Relaxed structures from a DFT study of one NH3 molecule in amorphous sp²-bonded BN

They can include metastable forms, forms that only their symmetry keeps from distorting, and reference structures, such as a clean host or a free molecule. Many lattices were held, and may come from another functional. Learned potentials proposed many of the starting structures, and made any amorphous part.

A cell of the film with one added NH3 (66 B, 3 H and 67 N atoms), relaxed in r2SCAN+rVV10:
136
Lattice="10.9926 0.2315 -0.1493 0.2331 10.9581 -0.2662 -0.1488 -0.2657 10.8609" pbc="T T T"
N 9.03 0.918 -0.044
B 0.252 8.541 0.053
B 8.066 1.994 0.199
N 8.174 7.384 0.167
N 10.787 7.398 0.222
N 9.887 9.428 0.237
B 9.478 8.019 0.289
B 0.189 5.752 0.446
B 5.269 8.678 0.531
N 3.837 8.88 0.536
B 9.147 10.646 0.47
B 3.045 3.2 0.685
B 3.068 0.829 0.821
N 3.918 2.029 0.795
N 7.741 4.829 0.775
B 8.005 6.244 1.084
N 7.671 2.345 1.517
N 8.123 10.832 1.54
N 3.274 4.251 1.611
B 3.169 9.575 1.619
B 6.708 10.522 1.587
N 0.921 5.396 1.666
B 2.381 5.371 1.747
N 6.109 9.149 1.667
B 4.964 1.969 1.825
B 7.806 3.745 1.815
N 3.164 0.036 2.046
N 5.556 0.643 2.04
N 2.949 6.603 2.171
B 8.002 1.248 2.371
N 8.355 6.426 2.493
N 2.245 8.977 2.507
B 4.364 4.154 2.583
B 2.017 7.598 2.637
B 4.34 0.375 2.849
B 4.24 6.611 2.787
B 6.029 8.513 2.945
N 4.944 2.869 2.964
B 9.064 5.241 2.989
B 0.408 5.964 2.963
H 10.082 9.681 2.968
N 8.4 3.982 3.095
N 4.864 5.371 3.11
N 4.795 7.824 3.349
N 10.395 5.375 3.427
H 8.52 9.751 3.444
N 0.961 7.159 3.539
N 8.699 1.52 3.605
B 7.526 6.9 3.562
N 9.482 10.025 3.73
B 9.036 2.919 3.831
N 7.221 8.363 3.813
B 2.254 9.573 3.816
N 4.558 0.822 4.24
B 9.506 0.554 4.258
B 5.089 2.207 4.336
B 5.505 5.473 4.421
N 3.548 9.746 4.398
N 6.811 5.95 4.537
B 4.144 8.346 4.536
N 1.067 9.45 4.624
H 9.73 9.47 4.562
B 10.42 4.7 4.712
B 0.663 8.061 4.668
N 10.081 3.273 4.753
B 4.487 10.69 4.826
N 10.566 0.875 5.136
B 7.63 8.257 5.205
B 10.769 2.277 5.526
N 8.563 7.107 5.461
B 0.738 10.587 5.509
N 5.485 2.777 5.601
N 4.665 5.228 5.611
B 9.938 6.884 5.64
B 7.69 5.932 5.652
N 10.908 7.942 5.688
N 4.061 7.769 5.813
N 10.37 5.508 5.862
N 5.224 10.216 6.027
B 4.661 3.891 6.161
B 3.948 6.342 6.228
B 6.657 10.331 6.17
N 7.224 8.999 6.306
N 7.059 0.601 6.701
N 0.717 2.385 6.717
N 8.04 5.036 6.702
B 6.082 1.957 6.842
B 9.465 4.842 6.797
B 4.502 8.9 6.79
N 1.199 -0.103 6.974
B 0.35 8.032 7.182
N 3.722 3.643 7.274
N 3.008 6.069 7.319
B 2.245 9.754 7.288
B 4.283 0.069 7.394
B 1.426 1.284 7.362
N 1.736 8.403 7.442
B 8.241 0.341 7.548
N 3.615 9.982 7.505
N 9.141 10.018 7.54
N 4.74 1.4 7.605
B 0.513 3.57 7.604
B 6.789 8.404 7.61
N 6.923 2.932 7.718
B 2.786 4.667 7.701
B 3.633 2.291 7.811
N 10.117 4.076 7.802
B 7.548 4.214 7.808
N 5.406 8.247 7.804
B 2.627 7.367 7.974
B 8.99 8.646 8.052
N 10.434 8.326 8.168
B 10.387 9.855 8.262
N 8.776 1.326 8.437
N 2.401 1.643 8.379
N 1.517 4.278 8.368
N 7.75 8.118 8.642
B 7.74 2.275 8.719
B 9.697 4.621 9.075
N 8.207 4.707 9.121
B 4.835 7.867 9.064
N 10.992 10.857 9.081
N 3.37 7.715 9.181
B 9.543 0.709 9.543
B 1.127 3.967 9.75
B 2.072 1.656 9.764
B 7.198 7.659 9.955
N 7.52 2.634 10.072
N 10.79 4.763 10.072
B 1.186 10.323 10.071
N 5.742 7.83 10.205
B 7.68 4.039 10.298
B 2.771 8.348 10.331
N 1.938 2.965 10.473
N 1.349 8.9 10.49
N 1.913 0.425 10.622

A cell of the film with one added NH3 (66 B, 3 H and 67 N atoms), relaxed in r2SCAN+rVV10:
136
Lattice="10.9926 0.2315 -0.1493 0.2331 10.9581 -0.2662 -0.1488 -0.2657 10.8609" pbc="T T T"
N 9.04 0.809 -0.095
N 10.704 7.429 -0.06
B 9.35 7.898 -0.039
N 8.098 7.142 0.123
B 8.082 1.837 0.166
B 0.133 5.794 0.405
B 9.216 10.505 0.509
N 3.776 8.847 0.632
B 3.015 3.275 0.698
N 7.772 4.63 0.742
B 5.191 8.593 0.658
B 3.016 0.856 0.783
N 3.859 2.082 0.813
B 7.996 6.044 1.068
H 0.397 9.75 1.136
N 7.798 2.198 1.523
N 10.541 10.315 1.467
N 3.263 4.381 1.576
B 6.703 10.511 1.591
N 8.115 10.744 1.607
B 4.996 2.02 1.731
N 0.867 5.58 1.66
N 6.099 9.127 1.708
B 3.127 9.6 1.686
B 7.861 3.588 1.804
B 2.333 5.472 1.822
N 3.078 0.066 1.993
N 5.509 0.648 1.957
H 10.544 0.222 2.227
H 10.324 9.627 2.195
B 4.456 4.302 2.448
N 2.877 6.652 2.425
B 8.025 1.134 2.485
N 8.347 6.298 2.465
B 4.262 0.492 2.737
N 2.283 9.043 2.674
N 5.102 3.032 2.786
B 1.944 7.678 2.802
B 4.229 6.718 2.881
B 9.073 5.134 2.987
N 4.964 5.501 3.004
B 0.302 6.063 2.996
B 6.106 8.52 3.004
N 8.429 3.874 3.086
N 10.399 5.33 3.443
N 4.821 7.912 3.447
B 7.592 6.862 3.547
N 0.778 7.293 3.589
N 8.501 1.452 3.833
B 8.976 2.844 3.924
N 7.308 8.31 3.852
B 2.27 9.704 3.96
N 4.381 1.111 4.058
B 5.056 2.406 4.157
B 5.539 5.551 4.357
N 3.628 9.942 4.486
N 6.87 5.923 4.556
B 4.185 8.538 4.578
B 10.413 4.701 4.748
B 0.535 8.212 4.742
N 1.014 9.585 4.69
B 4.382 0.008 4.945
N 10.014 3.273 4.851
B 8.896 0.713 5.067
B 7.666 8.22 5.265
N 10.324 0.886 5.488
N 5.387 2.977 5.484
N 4.575 5.348 5.486
N 8.623 7.114 5.536
B 0.656 10.681 5.623
B 10.699 2.293 5.659
B 7.756 5.925 5.665
N 5.682 10.886 5.683
B 9.998 6.943 5.784
N 4.065 7.849 5.812
N 10.444 5.542 5.897
N 10.965 8.031 5.865
B 6.965 10.295 5.87
N 8.052 0.034 6.042
B 4.534 4.037 6.05
B 3.887 6.418 6.142
N 7.033 8.906 6.363
N 0.777 2.455 6.722
N 8.095 5.011 6.706
B 5.823 2.342 6.765
B 9.527 4.857 6.812
N 1.388 0.02 6.913
B 4.414 8.668 6.952
B 4.593 0.168 7.165
N 3.682 3.747 7.22
B 2.49 9.898 7.159
B 8.808 10.939 7.175
B 1.531 1.379 7.338
N 2.961 6.152 7.253
B 0.586 8.085 7.285
N 3.941 10.038 7.267
N 1.969 8.57 7.397
N 4.772 1.552 7.536
N 6.964 2.829 7.558
B 0.553 3.618 7.613
B 7.628 4.122 7.75
B 2.755 4.758 7.687
B 6.641 8.262 7.66
B 3.634 2.392 7.799
N 10.153 4.067 7.809
N 5.263 7.966 7.913
N 9.074 9.703 7.891
B 2.666 7.406 7.991
N 8.754 1.124 8.322
N 2.472 1.726 8.396
N 1.527 4.356 8.401
N 10.899 8.159 8.441
B 10.398 9.591 8.459
B 7.696 2.061 8.604
N 7.473 8.009 8.8
B 8.494 8.964 9.02
N 11.012 10.754 9.027
N 8.201 4.53 9.094
B 9.693 4.551 9.086
B 4.725 7.637 9.209
N 3.271 7.553 9.302
B 9.512 0.567 9.497
B 2.083 1.693 9.761
B 1.118 3.992 9.768
N 7.451 2.428 9.984
B 0.301 7.894 10.006
B 1.218 10.29 9.981
N 10.766 4.728 10.094
B 6.982 7.44 10.08
B 7.662 3.831 10.253
N 5.572 7.592 10.38
B 2.748 8.307 10.413
N 1.372 8.872 10.435
N 9.054 9.037 10.39
N 1.911 2.991 10.491
N 1.905 0.434 10.564

A cell of the film with one added NH3 (66 B, 3 H and 67 N atoms), relaxed in r2SCAN+rVV10:
136
Lattice="10.9926 0.2315 -0.1493 0.2331 10.9581 -0.2662 -0.1488 -0.2657 10.8609" pbc="T T T"
N 8.944 0.859 -0.053
N 10.674 7.482 -0.107
B 9.341 7.974 0.046
B 8.017 1.924 0.213
B 11.094 6.072 0.206
N 8.083 7.223 0.207
B 8.89 10.593 0.415
B 2.991 3.298 0.672
B 5.153 8.646 0.722
N 3.757 8.94 0.664
B 3.012 0.911 0.813
N 3.867 2.12 0.782
N 7.789 4.687 0.756
B 8.03 6.094 1.147
N 7.748 2.242 1.567
N 3.216 4.393 1.554
N 0.849 5.628 1.584
B 4.971 2.047 1.738
B 2.31 5.514 1.747
B 3.067 9.673 1.714
B 6.67 10.527 1.658
N 8.12 10.77 1.657
B 7.872 3.639 1.826
N 6.077 9.16 1.766
N 3.056 0.137 2.039
N 5.5 0.672 1.951
N 2.849 6.709 2.319
B 4.381 4.301 2.447
B 8.023 1.169 2.521
N 8.495 6.314 2.497
N 2.239 9.084 2.694
B 4.261 0.497 2.759
N 5.02 3.025 2.819
B 4.18 6.737 2.834
B 1.912 7.714 2.774
B 9.194 5.124 2.97
N 4.876 5.505 2.973
B 0.34 6.051 2.974
B 6.091 8.49 3.041
N 8.495 3.886 3.085
N 10.535 5.241 3.403
N 4.789 7.9 3.449
N 0.803 7.259 3.606
B 7.823 6.867 3.712
N 8.477 1.454 3.871
B 9.007 2.826 3.917
N 7.263 8.308 3.888
B 2.236 9.676 4.005
N 4.447 1.046 4.098
B 5.047 2.376 4.182
B 5.464 5.532 4.308
N 6.798 5.822 4.486
N 3.602 9.912 4.531
B 4.174 8.51 4.602
B 10.502 4.633 4.702
B 4.635 10.891 4.706
N 10.083 3.202 4.807
B 0.519 8.125 4.782
N 1.001 9.499 4.762
B 8.898 0.68 5.082
N 8.588 6.93 5.192
B 7.609 8.111 5.265
N 10.32 0.826 5.508
N 5.383 2.954 5.495
N 4.517 5.311 5.457
B 7.717 5.727 5.524
B 10.739 2.222 5.626
B 0.645 10.607 5.662
N 5.697 10.721 5.716
N 4.109 7.813 5.837
N 8.294 10.95 5.81
N 10.447 5.394 5.876
N 10.95 7.937 5.92
B 7.008 10.196 5.899
B 4.515 4.012 6.044
B 9.919 6.824 6.004
B 3.887 6.386 6.155
N 7.125 8.798 6.441
N 8.085 4.796 6.556
N 0.802 2.396 6.7
B 9.526 4.613 6.697
B 5.792 2.306 6.767
N 1.379 -0.034 6.951
B 4.415 8.62 6.991
B 4.602 0.095 7.174
N 3.676 3.713 7.225
B 2.503 9.861 7.188
B 8.798 10.952 7.203
B 1.535 1.33 7.349
N 2.99 6.126 7.298
B 0.62 8.091 7.283
N 3.948 9.992 7.317
N 9.284 6.979 7.447
N 2.014 8.521 7.374
N 4.746 1.492 7.491
H 9.043 7.985 7.464
N 6.899 2.787 7.595
B 0.544 3.559 7.583
H 8.451 6.427 7.619
B 7.593 4.063 7.707
B 2.749 4.728 7.689
B 3.621 2.351 7.784
N 10.126 3.932 7.801
B 6.62 8.286 7.755
B 2.682 7.381 8.024
N 5.257 7.923 7.975
N 9.106 9.73 7.959
H 9.922 6.866 8.234
N 8.69 1.126 8.374
N 2.47 1.698 8.406
N 1.495 4.334 8.36
N 11.033 8.354 8.516
B 10.464 9.709 8.501
B 7.632 2.066 8.65
B 9.669 4.506 9.04
N 8.162 4.565 9.039
N 7.399 8.222 8.968
B 8.483 9.103 9.135
N 10.986 10.87 9.13
B 4.696 7.636 9.283
N 3.238 7.571 9.358
B 9.467 0.622 9.552
B 1.088 4.005 9.734
B 2.072 1.714 9.768
N 7.42 2.499 10.017
N 10.733 4.77 10.034
B 0.343 8.003 10.086
B 1.188 10.373 10.11
B 6.945 7.541 10.212
B 7.642 3.909 10.256
N 1.883 3.021 10.468
N 5.525 7.606 10.467
B 2.732 8.379 10.454
N 1.369 8.969 10.542
N 9.049 9.129 10.507
N 1.896 0.493 10.614

A cell of the film with one added NH3 (66 B, 3 H and 67 N atoms), relaxed in r2SCAN+rVV10:
136
Lattice="10.9926 0.2315 -0.1493 0.2331 10.9581 -0.2662 -0.1488 -0.2657 10.8609" pbc="T T T"
N 9.007 0.807 -0.124
N 10.724 7.45 -0.031
B 9.389 7.945 0.016
B 8.097 1.88 0.143
N 8.118 7.215 0.157
B 0.197 5.833 0.395
B 8.956 10.544 0.351
B 3.1 3.324 0.695
N 7.873 4.656 0.678
N 3.79 8.966 0.712
B 3.053 0.92 0.829
N 3.936 2.122 0.813
B 5.19 8.66 0.773
B 8.067 6.067 1.043
N 7.845 2.215 1.5
N 3.352 4.431 1.569
N 0.967 5.643 1.632
N 8.194 10.749 1.612
B 5.059 2.047 1.74
B 6.744 10.524 1.667
B 7.961 3.609 1.754
B 2.429 5.536 1.801
N 6.13 9.165 1.825
B 3.13 9.707 1.759
N 5.569 0.667 1.975
N 3.105 0.172 2.07
N 8.448 6.287 2.431
N 2.961 6.715 2.418
B 8.117 1.154 2.468
B 4.528 4.334 2.455
N 2.328 9.102 2.743
B 4.323 0.528 2.783
N 5.163 3.054 2.798
B 2.02 7.731 2.833
B 9.2 5.135 2.931
B 4.291 6.753 2.922
N 8.572 3.87 3.016
N 5.023 5.53 3.025
B 0.41 6.108 2.982
B 6.186 8.505 3.094
N 10.513 5.349 3.395
B 7.69 6.831 3.513
N 0.887 7.297 3.64
N 4.905 7.905 3.554
N 8.574 1.463 3.819
B 9.108 2.834 3.862
N 7.415 8.247 3.886
B 2.321 9.734 4.035
N 4.513 1.117 4.109
B 5.137 2.433 4.171
B 5.624 5.579 4.359
N 6.997 5.841 4.508
N 3.698 9.978 4.526
B 10.582 4.679 4.668
B 4.263 8.582 4.657
N 10.18 3.257 4.754
B 0.62 8.2 4.802
N 1.079 9.576 4.783
B 4.477 0.016 5.001
B 8.958 0.702 5.053
B 7.768 8.128 5.311
N 10.371 0.902 5.501
N 5.448 3.031 5.487
N 4.676 5.43 5.528
B 7.963 5.768 5.535
B 10.825 2.29 5.606
N 8.752 7.009 5.558
B 0.677 10.68 5.68
N 8.358 10.923 5.749
B 10.14 6.869 5.808
N 5.754 10.844 5.771
N 10.646 5.473 5.854
N 4.16 7.933 5.911
N 11.064 7.986 5.932
B 7.032 10.201 5.916
B 4.608 4.094 6.063
B 3.966 6.505 6.201
N 7.107 8.811 6.393
N 8.319 4.762 6.505
B 5.87 2.346 6.747
N 0.922 2.472 6.654
B 9.731 4.704 6.709
H 6.164 6.108 6.748
N 1.356 0.035 7.001
B 4.381 8.808 7.061
B 8.873 10.912 7.145
B 4.619 0.22 7.197
N 3.768 3.806 7.235
B 2.48 9.951 7.237
N 3.083 6.216 7.332
N 3.899 10.177 7.285
B 1.591 1.396 7.351
B 0.66 8.079 7.356
N 4.812 1.606 7.527
N 7.041 2.771 7.512
N 2.034 8.594 7.478
B 0.712 3.613 7.583
B 7.808 3.99 7.626
N 6.645 6.501 7.568
B 2.857 4.819 7.719
H 7.598 6.152 7.657
B 6.615 8.103 7.707
B 3.684 2.444 7.802
N 10.31 3.999 7.794
N 9.159 9.698 7.896
B 2.737 7.447 8.1
N 5.164 8.275 8.119
N 8.792 1.1 8.305
N 2.526 1.766 8.408
N 1.632 4.387 8.396
H 6.14 6.133 8.377
N 10.967 8.194 8.515
B 10.481 9.618 8.479
B 7.739 2.029 8.585
N 8.317 4.505 8.987
B 9.819 4.542 9.033
N 7.401 8.272 8.971
B 8.532 9.047 9.045
N 11.051 10.789 9.072
B 4.685 7.81 9.354
B 9.537 0.552 9.479
N 3.24 7.561 9.453
B 2.144 1.724 9.778
B 1.211 4.034 9.761
N 7.496 2.459 9.948
N 10.854 4.773 10.064
B 0.336 7.954 10.095
B 1.23 10.339 10.087
B 7.752 3.86 10.182
B 6.976 7.607 10.21
N 9.135 9.087 10.449
N 1.994 3.038 10.494
N 5.56 7.642 10.513
B 2.735 8.37 10.526
N 1.372 8.939 10.543
N 1.942 0.487 10.611

A cell of the film (66 B and 66 N atoms), relaxed in r2SCAN+rVV10:
132
Lattice="10.9926 0.2315 -0.1493 0.2331 10.9581 -0.2662 -0.1488 -0.2657 10.8609" pbc="T T T"
N 9.078 0.907 -0.047
B 0.263 8.527 0.037
B 8.13 1.988 0.191
N 8.183 7.373 0.161
N 10.799 7.38 0.203
N 9.898 9.41 0.183
B 9.491 8.007 0.272
B 0.201 5.737 0.442
B 5.287 8.657 0.527
N 3.85 8.823 0.548
B 9.192 10.632 0.475
B 3.065 3.191 0.692
B 3.115 0.803 0.814
N 3.944 2.022 0.806
N 7.758 4.82 0.78
B 8.009 6.246 1.088
N 7.737 2.34 1.508
N 3.28 4.247 1.621
B 3.203 9.537 1.632
B 6.762 10.497 1.595
N 8.18 10.812 1.559
N 0.915 5.371 1.669
N 6.127 9.149 1.659
B 4.992 1.972 1.83
B 7.797 3.743 1.815
B 2.373 5.359 1.777
N 3.478 10.954 1.759
N 5.634 0.662 2.051
N 2.92 6.592 2.233
B 7.935 1.226 2.365
N 8.337 6.424 2.498
N 2.251 8.975 2.511
B 4.38 4.164 2.587
B 1.971 7.602 2.636
B 4.399 0.362 2.839
B 4.232 6.63 2.806
B 0.363 5.961 2.939
N 4.976 2.877 2.966
B 9.024 5.239 2.999
B 6.052 8.529 2.952
N 8.31 3.996 3.133
N 4.874 5.388 3.108
N 4.791 7.858 3.345
N 10.372 5.321 3.399
N 0.857 7.191 3.477
B 7.534 6.928 3.577
N 8.472 1.528 3.701
N 7.239 8.384 3.812
B 2.208 9.591 3.81
B 8.894 2.961 3.905
N 4.581 0.807 4.231
B 5.111 2.199 4.337
B 9.371 0.86 4.435
B 5.511 5.484 4.421
N 3.488 9.761 4.437
B 4.124 8.363 4.536
N 0.962 9.502 4.546
N 6.807 5.975 4.551
B 0.537 8.114 4.59
B 10.382 4.696 4.702
N 9.987 3.264 4.793
B 4.469 10.686 4.824
N 10.433 0.846 5.243
B 7.686 8.311 5.178
N 8.573 7.123 5.445
B 0.674 10.552 5.513
B 10.696 2.304 5.586
N 5.497 2.768 5.604
N 4.669 5.222 5.607
B 9.943 6.898 5.62
B 7.686 5.966 5.662
N 10.914 7.946 5.663
N 10.363 5.512 5.841
N 4.065 7.767 5.808
N 5.231 10.216 6.013
B 4.668 3.885 6.155
B 3.953 6.339 6.221
B 6.667 10.332 6.168
N 7.244 9.011 6.303
N 7.067 0.603 6.72
N 0.693 2.383 6.715
N 8.038 5.068 6.716
B 9.464 4.872 6.799
B 4.509 8.899 6.783
N 1.187 -0.114 6.937
B 6.094 1.955 6.854
B 0.358 8.03 7.15
B 1.415 1.271 7.349
N 3.723 3.635 7.264
N 3.012 6.064 7.312
B 2.249 9.748 7.257
B 4.289 0.066 7.383
N 1.745 8.401 7.416
N 3.614 9.986 7.49
B 8.249 0.334 7.572
N 4.745 1.397 7.608
B 0.511 3.584 7.605
B 6.801 8.398 7.591
N 9.137 10.014 7.588
N 6.945 2.937 7.722
B 2.793 4.663 7.693
B 3.631 2.281 7.8
N 10.121 4.101 7.794
B 7.557 4.228 7.816
N 5.415 8.254 7.795
B 2.634 7.369 7.961
N 10.447 8.313 8.144
B 8.998 8.628 8.051
B 10.399 9.837 8.275
N 8.819 1.333 8.428
N 2.389 1.63 8.359
N 1.526 4.268 8.365
N 7.758 8.085 8.624
B 7.779 2.279 8.712
B 9.709 4.624 9.078
N 8.221 4.711 9.128
B 4.847 7.865 9.053
N 11.033 10.846 9.069
N 3.381 7.713 9.168
B 9.582 0.7 9.536
B 1.143 3.95 9.749
B 2.092 1.636 9.757
B 7.21 7.642 9.942
N 7.566 2.627 10.07
N 10.806 4.74 10.071
B 1.222 10.302 10.062
N 5.756 7.82 10.194
B 7.707 4.032 10.303
B 2.785 8.321 10.332
N 1.967 2.948 10.466
N 1.368 8.881 10.482
N 1.957 0.403 10.615

A cell of the film with one added NH3 (66 B, 3 H and 67 N atoms), relaxed in r2SCAN+rVV10:
136
Lattice="10.9552 0.1116 -0.0539 0.1115 10.958 -0.0725 -0.0525 -0.0723 10.4392" pbc="T T T"
B 2.386 9.901 0.044
B 9.822 10.386 0.097
B 5.708 0.114 0.191
B 3.772 2.002 0.225
N 8.004 5.549 0.169
B 4.722 6.702 0.206
B 8.626 6.956 0.234
N 3.245 6.865 0.324
N 10.169 0.828 0.406
N 6.611 3.443 0.607
B 6.678 5.007 0.613
N 10.081 7.114 0.569
B 0.622 0.6 0.786
N 5.507 5.824 1.079
B 10.86 8.186 1.153
N 7.842 1.303 1.262
N 10.197 9.518 1.251
B 9.307 1.28 1.445
N 2.8 9.918 1.416
N 3.351 1.722 1.546
B 2.494 6.941 1.51
B 7.429 2.717 1.566
N 1.3 7.893 1.623
N 5.937 10.942 1.595
B 7.264 0.137 1.905
B 2.743 0.385 2.115
N 1.17 0.801 2.092
B 1.887 9.158 2.232
B 4.993 5.854 2.547
B 9.576 9.723 2.541
N 3.179 6.295 2.647
N 8.139 10.119 2.602
B 3.107 2.601 2.652
B 5.218 10.335 2.694
N 9.782 1.509 2.786
N 7.982 3.184 2.842
N 2.178 3.771 2.828
B 3.155 4.821 2.871
B 0.275 1.383 3.017
N 4.533 4.542 3.101
B 7.34 9.109 3.263
N 3.897 10.871 3.337
N 5.71 6.825 3.424
N 5.914 9.29 3.4
B 8.69 2.119 3.596
N 1.684 9.544 3.622
B 7.108 6.69 3.721
N 7.974 7.883 3.745
B 5.112 8.117 3.683
N 10.182 9.067 3.73
N 3.951 2.356 3.845
B 7.304 4.069 3.799
B 4.917 3.443 3.897
B 1.18 3.537 3.86
B 2.885 7.111 3.866
B 9.421 7.878 3.989
N 0.74 2.167 4.145
N 7.739 5.423 4.064
N 3.738 8.275 4.068
B 4.407 1.092 4.202
B 3.111 9.694 4.166
B 0.459 6.003 4.445
N 10.054 6.612 4.393
B 0.56 9.109 4.385
N 6.234 3.296 4.464
N 1.715 6.797 4.582
N 0.576 4.564 4.693
N 8.118 1.704 4.929
B 6.634 1.981 4.898
B 8.852 5.862 4.928
N 5.533 1.003 5.173
B 0.153 1.882 5.391
N 3.094 10.19 5.665
N 10.331 0.83 5.776
N 0.785 8.684 5.834
H 2.864 0.238 5.9
B 1.603 7.471 5.881
B 8.892 1.002 5.987
B 0.326 4.189 6.055
H 2.256 9.745 6.092
H 3.901 9.84 6.221
N 8.731 5.997 6.329
N 0.37 2.828 6.42
B 5.235 1.098 6.612
B 10.054 6.325 6.92
B 10.792 8.859 6.919
B 10.92 0.337 7.005
N 10.913 5.157 7.107
N 2.046 6.823 7.121
N 4.449 2.081 7.318
N 8.385 0.638 7.374
B 3.175 5.823 7.39
N 4.467 6.462 7.431
N 5.965 0.205 7.542
B 4.467 3.56 7.457
N 5.763 4.255 7.544
B 7.947 5.67 7.486
N 10.536 7.52 7.469
N 10.425 10.089 7.488
B 5.675 5.703 7.616
B 0.739 2.389 7.712
N 3.204 4.347 7.726
N 0.903 0.974 7.849
N 4.67 9.087 7.849
B 7.093 1.066 7.956
N 6.878 6.502 7.994
B 0.922 6.924 8.031
B 6.989 3.636 8.143
B 9.193 10.586 8.111
B 4.724 7.689 8.239
B 5.743 10.056 8.249
N 8.16 4.425 8.281
N 3.166 0.135 8.542
B 0.075 4.484 8.458
B 3.972 1.47 8.634
B 3.514 9.674 8.555
N 6.899 2.29 8.726
B 2.428 3.51 8.714
N 0.98 3.396 8.751
B 1.753 0.401 8.877
B 6.656 7.159 9.271
N 1.096 6.723 9.444
N 2.631 8.855 9.395
N 8.869 10.018 9.447
N 3.218 2.537 9.46
N 10.205 5.149 9.479
B 8.795 4.863 9.55
N 5.254 7.343 9.562
N 6.361 10.035 9.639
B 2.319 7.477 9.823
B 7.646 9.279 9.794
B 6.168 2.351 9.975
N 5.019 1.304 10.067
B 10.823 6.304 10.063
N 7.693 7.85 10.082
N 1.387 -0.034 10.168

A cell of the film with one added NH3 (66 B, 3 H and 67 N atoms), relaxed in r2SCAN+rVV10:
136
Lattice="10.9552 0.1116 -0.0539 0.1115 10.958 -0.0725 -0.0525 -0.0723 10.4392" pbc="T T T"
B 2.235 9.985 -0.041
B 9.676 10.388 0.052
B 3.919 1.868 0.162
H 3.461 4.618 0.218
N 8.068 5.543 0.158
B 8.637 6.962 0.225
N 9.939 0.872 0.29
B 4.755 6.794 0.258
B 5.753 0.088 0.386
N 3.302 7.079 0.454
B 0.385 0.709 0.57
N 6.654 3.474 0.569
H 2.005 3.931 0.647
B 6.755 4.997 0.558
N 10.083 7.161 0.55
N 5.571 5.829 1.061
B 10.819 8.266 1.137
N 10.112 9.576 1.241
N 7.71 1.279 1.339
N 2.613 10.117 1.347
B 9.165 1.283 1.418
N 3.257 1.687 1.466
B 7.365 2.727 1.584
B 2.416 7.02 1.568
N 1.257 8.035 1.608
B 2.332 0.625 1.671
N 5.934 10.806 1.79
N 0.936 1.01 1.851
B 7.237 0.103 2.064
B 1.824 9.295 2.209
B 5.278 5.712 2.521
B 3.148 2.519 2.645
B 9.609 9.764 2.598
N 9.675 1.526 2.741
N 2.782 6.2 2.664
N 7.938 3.226 2.829
N 2.228 3.681 2.823
B 3.131 4.811 2.82
N 8.182 10.135 2.756
B 0.141 1.487 2.913
N 4.532 4.554 3.011
B 5.333 10.221 2.955
N 5.849 6.694 3.438
B 7.452 9.048 3.372
B 8.626 2.157 3.583
N 6.043 9.126 3.551
B 5.212 7.971 3.708
N 1.772 9.597 3.651
N 4.118 10.692 3.687
N 4.054 2.296 3.759
B 1.203 3.521 3.841
B 4.929 3.451 3.844
B 7.341 4.097 3.835
B 7.271 6.641 3.755
N 8.121 7.83 3.771
N 10.292 9.087 3.755
B 2.833 7.046 3.863
N 3.786 8.178 3.946
B 3.247 9.552 3.926
B 9.564 7.875 4.028
N 0.662 2.181 4.064
N 7.889 5.396 4.135
B 4.46 1.041 4.278
N 6.214 3.391 4.475
B 0.582 6.021 4.54
N 10.183 6.624 4.465
B 0.666 9.144 4.453
N 0.694 4.574 4.696
N 1.808 6.822 4.761
N 8.091 1.802 4.924
B 6.626 2.087 4.94
B 8.988 5.861 4.993
N 5.603 1.078 5.244
B 0.061 1.886 5.311
N 10.24 0.819 5.664
B 8.826 1.021 5.945
N 0.902 8.747 5.899
B 0.379 4.189 6.045
B 1.74 7.561 6.011
N 0.269 2.823 6.346
N 8.847 6.009 6.387
B 5.208 1.085 6.641
B 10.832 0.303 6.87
B 10.852 8.863 6.934
B 10.17 6.333 6.971
N 4.325 2.101 7.224
N 0.074 5.049 7.178
N 2.159 6.876 7.248
N 8.303 0.619 7.308
N 4.558 6.462 7.36
N 10.327 10.074 7.39
B 4.446 3.577 7.48
N 5.795 4.232 7.533
B 8.024 5.656 7.508
B 3.257 5.821 7.462
N 10.645 7.531 7.528
N 5.874 0.217 7.639
B 0.68 2.361 7.62
B 5.739 5.685 7.567
N 0.792 0.942 7.705
N 3.25 4.379 7.843
N 4.637 9.073 7.894
B 7.045 1.057 7.956
N 6.939 6.476 7.985
B 9.109 10.546 8.027
B 7.014 3.626 8.141
B 1.016 6.943 8.105
B 4.745 7.674 8.216
N 3.01 0.095 8.326
B 3.61 1.449 8.298
N 8.211 4.397 8.291
B 3.422 9.659 8.424
B 5.664 10.07 8.362
B 0.123 4.428 8.459
B 1.608 0.365 8.717
N 6.896 2.282 8.711
N 0.955 3.278 8.688
B 2.422 3.535 9.018
B 6.671 7.117 9.254
N 3.214 2.305 9.409
N 2.552 8.93 9.375
N 8.798 9.961 9.37
B 8.86 4.847 9.547
N 10.274 5.15 9.488
N 1.161 6.731 9.532
N 5.269 7.291 9.538
N 6.301 10 9.747
B 7.579 9.249 9.797
B 2.34 7.593 9.905
N 1.212 0.017 10.026
B 6.209 2.319 9.984
B 10.837 6.338 10.073
N 7.67 7.822 10.1
H 2 5.287 10.189
N 2.448 4.372 10.346
N 5.211 1.312 10.358
